Relaxed point defects in CdInPS (R3m)

Each is one defect in a periodic cell, named by the atoms that it adds and removes. Nearby atoms may have rearranged, and its site needn't be the most stable one. Unless it was free, the lattice is the bulk crystal's, which may come from another functional.

Si in place of one P atom (Cd12In12P11S12Si, charge +1), loosely relaxed in r2SCAN:
48
Lattice="-8.3273 2.4039 -6.8213 -2.0818 -8.4136 -6.8213 -10.4091 1.2019 6.8213" pbc="T T T"
Si -10.251 -6.101 -10.289
In -10.356 -3.553 -10.226
S -9.095 -6.782 -8.452
S -6.258 -3.786 -7.83
S -14.525 -3.538 -7.82
S -8.293 -0.037 -7.75
S -3.967 -7.272 -7.671
S -10.491 -3.423 -7.684
Cd -16.489 -4.849 -6.892
Cd -8.466 -4.754 -6.885
Cd -6.249 -1.403 -6.927
Cd -4.142 -4.819 -6.799
Cd -12.507 -4.75 -6.774
Cd -10.45 -1.092 -6.734
P -16.476 -4.845 -4.352
P -6.201 -1.39 -4.394
P -8.303 -4.809 -4.343
P -4.108 -4.842 -4.278
P -18.708 -1.182 -4.277
P -14.582 -1.233 -4.284
P -12.434 -4.816 -4.232
P -10.447 -1.161 -4.216
P -12.495 2.402 -4.211
In -6.061 1.053 -4.11
In -10.342 -6.003 -3.482
In -6.216 -5.977 -3.525
In -16.667 -2.454 -3.536
In -4.12 -2.463 -3.473
In -12.502 -2.414 -3.47
In -8.359 -2.396 -3.521
In -14.599 1.164 -3.528
In -14.464 -6.068 -3.444
In -10.453 1.189 -3.293
S -8.33 -2.342 -0.982
S -14.659 1.174 -0.986
S -10.256 -5.96 -0.912
S -12.507 -2.408 -0.936
S -4.22 -2.376 -0.946
S -10.642 1.237 -0.781
Cd -8.484 0.072 -0.072
Cd -18.463 3.528 -0.133
Cd -6.311 -3.58 0.013
Cd -10.398 -3.527 0.009
Cd -12.664 -0.05 0.067
Cd -3.729 -0.213 0.188
P -8.295 0.033 2.478
P -12.476 -0.035 2.595
In -10.35 -1.189 3.31

Si in place of one P atom (Cd12In12P11S12Si, charge +3), loosely relaxed in r2SCAN:
48
Lattice="-8.3273 2.4039 -6.8213 -2.0818 -8.4136 -6.8213 -10.4091 1.2019 6.8213" pbc="T T T"
In -10.41 -3.442 -10.258
S -10.358 -3.715 -7.8
S -6.233 -3.605 -7.788
S -8.265 -0.128 -7.769
S -14.549 -3.657 -7.67
S -4.073 -7.204 -7.165
Cd -8.247 -4.908 -6.851
Cd -12.439 -4.854 -6.783
Cd -16.651 -4.835 -6.766
Cd -10.368 -1.313 -6.808
Si -4.013 -7.156 -4.922
P -8.382 -4.883 -4.323
P -4.28 -4.814 -4.276
P -18.699 -1.286 -4.34
P -14.519 -1.22 -4.308
P -10.328 -1.198 -4.294
P -6.26 -1.247 -4.319
P -16.886 -4.85 -4.224
P -12.544 -4.787 -4.228
P -12.063 2.369 -4.194
In -14.709 -6.018 -3.806
In -10.466 -6.06 -3.528
In -8.307 -2.501 -3.517
In -16.601 -2.441 -3.486
In -12.425 -2.357 -3.487
In -4.173 -2.27 -3.473
In -14.523 1.135 -3.421
In -9.633 1.113 -3.418
In -6.589 1.117 -3.45
In -6.411 -6.028 -3.323
S -10.33 -6.002 -0.972
S -4.096 -2.516 -0.97
S -12.389 -2.364 -0.955
S -8.272 -2.429 -0.979
S -6.174 1.117 -0.919
S -14.437 1.2 -0.928
S -10.24 1.203 -0.942
Cd -10.339 -3.593 -0.052
Cd -6.236 -3.626 -0.032
Cd -14.502 -3.307 -0.029
Cd -8.252 -0.062 0.042
Cd -16.523 -0.018 -0.016
Cd -12.329 0.024 -0.028
Cd -4.296 -0.229 0.089
P -12.409 -0.058 2.546
P -8.236 -0.059 2.569
In -10.327 -1.297 3.327
Cd -10.263 1.086 6.322

Si in place of one P atom (Cd12In12P11S12Si, charge +2, atomic moments summing to 0.5 μB), loosely relaxed in r2SCAN:
48
Lattice="-8.3273 2.4039 -6.8213 -2.0818 -8.4136 -6.8213 -10.4091 1.2019 6.8213" pbc="T T T"
Si -10.13 -6.166 -10.063
In -10.411 -3.574 -10.131
S -9.001 -6.805 -8.272
S -4.097 -7.204 -7.76
S -6.239 -3.766 -7.83
S -14.54 -3.534 -7.808
S -8.293 -0.066 -7.773
S -10.472 -3.393 -7.619
Cd -16.523 -4.844 -6.926
Cd -12.511 -4.692 -6.753
Cd -8.426 -4.698 -6.83
Cd -10.458 -1.034 -6.73
P -16.531 -4.845 -4.393
P -6.181 -1.451 -4.406
P -4.101 -4.865 -4.277
P -8.312 -4.806 -4.314
P -18.728 -1.283 -4.282
P -14.564 -1.235 -4.292
P -12.442 -4.785 -4.228
P -10.4 -1.131 -4.212
P -12.479 2.44 -4.223
In -6.064 0.968 -4.089
In -14.507 -6.047 -3.524
In -10.358 -6.02 -3.529
In -6.226 -5.946 -3.498
In -16.646 -2.471 -3.525
In -4.08 -2.475 -3.48
In -12.486 -2.392 -3.451
In -8.343 -2.409 -3.488
In -14.58 1.152 -3.518
In -10.522 1.18 -3.252
S -10.279 -5.967 -0.961
S -8.343 -2.352 -0.96
S -4.227 -2.364 -0.958
S -14.623 1.174 -0.989
S -12.483 -2.387 -0.931
S -10.593 1.282 -0.764
Cd -16.625 -0.179 -0.121
Cd -14.528 -3.58 0.024
Cd -10.408 -3.562 0.002
Cd -6.308 -3.574 0.007
Cd -8.478 0.037 -0.015
Cd -12.628 -0.031 0.061
Cd -3.794 -0.185 0.158
P -8.299 -0.014 2.512
P -12.448 -0.039 2.58
In -10.364 -1.277 3.287
Cd -10.271 1.175 6.218

Si in place of one P atom (Cd23In23P22S23Si, charge -1), relaxed in r2SCAN:
92
Lattice="0 2.4039 13.6425 12.491 -2.4039 6.8213 10.4091 10.8175 0" pbc="T T T"
Si 10.409 10.818 2.504
P 4.181 -0.023 2.558
P 6.239 3.592 2.553
P 8.304 7.205 2.564
In 4.147 2.386 3.319
In 8.329 2.407 3.34
In 6.243 5.995 3.336
In 10.408 6.035 3.329
In 12.458 9.627 3.335
S 10.391 -1.19 5.844
S 4.164 2.399 5.866
S 8.331 2.406 5.881
S 12.491 2.408 5.888
S 6.241 6.007 5.878
S 10.413 6.01 5.876
S 14.584 6.005 5.888
S 8.3 9.6 5.906
S 12.522 9.598 5.9
S 16.665 9.611 5.881
Cd 2.074 1.193 6.809
Cd 6.245 1.199 6.825
Cd 10.411 1.189 6.844
Cd 14.568 1.189 6.843
Cd 4.158 4.802 6.81
Cd 8.33 4.812 6.824
Cd 12.491 4.811 6.833
Cd 16.663 4.807 6.842
Cd 10.41 8.424 6.807
Cd 14.587 8.408 6.845
Cd 22.893 8.414 6.821
Cd 18.752 8.417 6.851
P 4.169 4.809 9.347
P 10.399 8.41 9.35
P 2.083 1.206 9.354
P 6.252 1.197 9.369
P 10.408 1.236 9.381
P 14.568 1.222 9.384
P 8.318 4.826 9.366
P 12.49 4.817 9.378
P 16.66 4.824 9.384
P 14.559 8.413 9.387
P 18.722 8.401 9.387
In 8.347 -0.012 10.149
In 2.085 3.609 10.149
In 10.409 10.81 10.146
In 12.486 -0.034 10.155
In 6.244 3.602 10.15
In 10.395 3.616 10.158
In 14.578 3.61 10.153
In 8.32 7.222 10.167
In 12.472 7.219 10.167
In 16.647 7.225 10.172
In 20.846 7.226 10.164
In 14.569 10.821 10.162
S 8.328 0.001 12.697
S 12.495 0.035 12.724
S 2.094 3.618 12.669
S 6.236 3.61 12.689
S 10.402 3.627 12.7
S 14.572 3.62 12.696
S 8.321 7.219 12.706
S 12.485 7.222 12.707
S 16.645 7.211 12.716
S 10.407 10.799 12.665
S 14.573 10.824 12.702
Cd 8.32 2.408 13.634
Cd 12.485 2.425 13.648
Cd 20.83 9.61 13.63
Cd 4.148 2.413 13.66
Cd 6.242 6.008 13.655
Cd 10.403 6.023 13.66
Cd 14.56 6.016 13.66
Cd 18.723 6.002 13.666
Cd 8.336 9.627 13.671
Cd 12.479 9.633 13.666
Cd 16.654 9.622 13.654
P 8.341 2.413 16.171
P 12.496 2.414 16.186
P 10.413 6.021 16.2
P 14.58 5.998 16.199
P 18.726 6.015 16.206
P 12.52 9.599 16.203
P 16.663 9.618 16.2
P 20.825 9.621 16.175
In 6.259 1.213 16.982
In 10.408 1.207 16.969
In 12.487 4.81 16.993
In 16.654 4.797 16.993
In 14.577 8.404 16.987
In 18.746 8.421 16.991
S 16.651 4.808 19.531
S 18.739 8.417 19.529

Si in place of one P atom (Cd23In23P22S23Si, atomic moments summing to 0.6 μB), relaxed in r2SCAN:
92
Lattice="0 2.4039 13.6425 12.491 -2.4039 6.8213 10.4091 10.8175 0" pbc="T T T"
P 4.183 -0.001 2.542
P 6.25 3.601 2.542
P 12.476 7.235 2.549
Si 10.383 10.805 2.472
P 8.3 7.193 2.554
In 4.17 2.401 3.331
In 8.327 2.404 3.342
In 6.233 5.995 3.342
In 10.396 6.02 3.338
In 12.512 9.661 3.384
S 10.386 -1.185 5.836
S 4.163 2.402 5.869
S 8.33 2.409 5.881
S 12.489 2.407 5.881
S 6.25 6.009 5.88
S 10.417 6.008 5.875
S 14.582 6.01 5.882
S 8.306 9.6 5.909
S 12.519 9.603 5.915
S 16.665 9.618 5.881
Cd 2.085 1.2 6.823
Cd 6.244 1.206 6.822
Cd 10.41 1.193 6.828
Cd 14.564 1.183 6.823
Cd 4.168 4.807 6.808
Cd 8.332 4.813 6.825
Cd 12.497 4.809 6.826
Cd 16.667 4.804 6.829
Cd 10.408 8.413 6.819
Cd 14.601 8.405 6.846
Cd 18.752 8.42 6.844
P 4.167 4.826 9.346
P 2.085 1.204 9.362
P 6.248 1.205 9.365
P 10.424 1.181 9.373
P 14.592 1.219 9.364
P 8.333 4.802 9.368
P 12.496 4.807 9.368
P 16.656 4.814 9.369
P 10.404 8.405 9.358
P 14.566 8.408 9.384
P 18.72 8.398 9.382
In 2.089 3.613 10.138
In 10.407 10.813 10.142
In 8.326 -0.014 10.157
In 12.545 0.003 10.196
In 6.237 3.612 10.152
In 10.418 3.602 10.164
In 14.581 3.618 10.162
In 8.328 7.212 10.173
In 12.479 7.214 10.171
In 16.645 7.211 10.175
In 20.831 7.206 10.178
In 14.57 10.819 10.16
S 8.327 0.007 12.696
S 12.496 0.025 12.73
S 2.094 3.613 12.657
S 6.231 3.612 12.686
S 10.403 3.618 12.695
S 14.576 3.615 12.697
S 8.324 7.216 12.706
S 12.492 7.214 12.707
S 16.653 7.213 12.712
S 10.409 10.799 12.662
S 14.573 10.816 12.696
Cd 4.145 2.406 13.642
Cd 8.313 2.413 13.63
Cd 12.489 2.432 13.649
Cd 6.241 6.01 13.646
Cd 12.483 9.627 13.647
Cd 16.656 9.621 13.647
Cd 20.817 9.611 13.639
Cd 10.404 6.02 13.651
Cd 14.574 6.013 13.652
Cd 18.727 6.002 13.667
Cd 8.337 9.627 13.659
P 8.331 2.413 16.169
P 12.495 2.417 16.183
P 10.408 6.016 16.191
P 14.563 6.024 16.194
P 18.735 6.009 16.205
P 16.659 9.621 16.191
P 20.816 9.618 16.179
In 6.262 1.207 16.989
In 10.406 1.208 16.959
In 12.485 4.814 16.99
In 16.649 4.818 16.992
In 14.572 8.434 16.991
In 18.742 8.417 16.994
S 16.647 4.806 19.525
S 18.742 8.422 19.528
Cd 12.478 0.002 20.424

One S vacancy (Cd16In16P16S15), relaxed in HSE06+D3(BJ):
63
Lattice="0 -9.4945 6.7349 -8.2225 4.7473 6.7349 -8.2225 -4.7473 -6.7349" pbc="T T T"
P -8.222 -4.747 -4.216
S -8.222 -9.481 -0.942
S -10.285 -5.938 -0.913
S -6.16 -5.938 -0.913
S -12.322 -2.381 -0.942
S -8.222 -2.366 -0.913
S -4.123 -2.381 -0.942
Cd 0 0 0
Cd -8.222 -7.095 0.063
Cd -10.256 -3.573 0.063
Cd -6.189 -3.573 0.063
P -10.277 -10.67 2.506
P -6.168 -10.67 2.506
P -12.33 -7.119 2.526
P -4.115 -7.119 2.526
P -14.379 -3.565 2.506
P -2.066 -3.565 2.506
P -12.325 -0.006 2.506
P -8.222 -0.004 2.526
P -4.12 -0.006 2.506
P -8.222 -7.038 2.601
P -10.206 -3.602 2.601
P -6.239 -3.602 2.601
In -8.222 -11.865 3.307
In -10.264 -8.3 3.313
In -6.181 -8.3 3.313
In -12.32 -4.739 3.313
In -4.125 -4.739 3.313
In -14.387 -1.188 3.307
In -10.278 -1.203 3.313
In -6.167 -1.203 3.313
In -2.058 -1.188 3.307
In -8.222 -4.747 3.731
S -14.386 -8.306 5.798
S -2.059 -8.306 5.798
S -10.247 -8.223 5.823
S -6.198 -8.223 5.823
S -12.245 -4.762 5.823
S -4.2 -4.762 5.823
S -10.221 -1.256 5.823
S -6.224 -1.256 5.823
S -8.222 2.369 5.798
Cd -10.004 -5.776 6.614
Cd -6.441 -5.776 6.614
Cd -8.222 -2.69 6.614
Cd -12.304 -9.479 6.719
Cd -8.222 -9.483 6.745
Cd -4.141 -9.479 6.719
Cd -14.361 -5.917 6.719
Cd -2.084 -5.917 6.719
Cd -12.324 -2.379 6.745
Cd -4.121 -2.379 6.745
Cd -10.279 1.153 6.719
Cd -6.166 1.153 6.719
P -10.245 -5.915 9.158
P -6.2 -5.915 9.158
P -8.222 -2.412 9.158
In -12.313 -7.109 9.995
In -8.222 -7.116 10.026
In -4.132 -7.109 9.995
In -10.274 -3.563 10.026
In -6.171 -3.563 10.026
In -8.222 -0.024 9.995
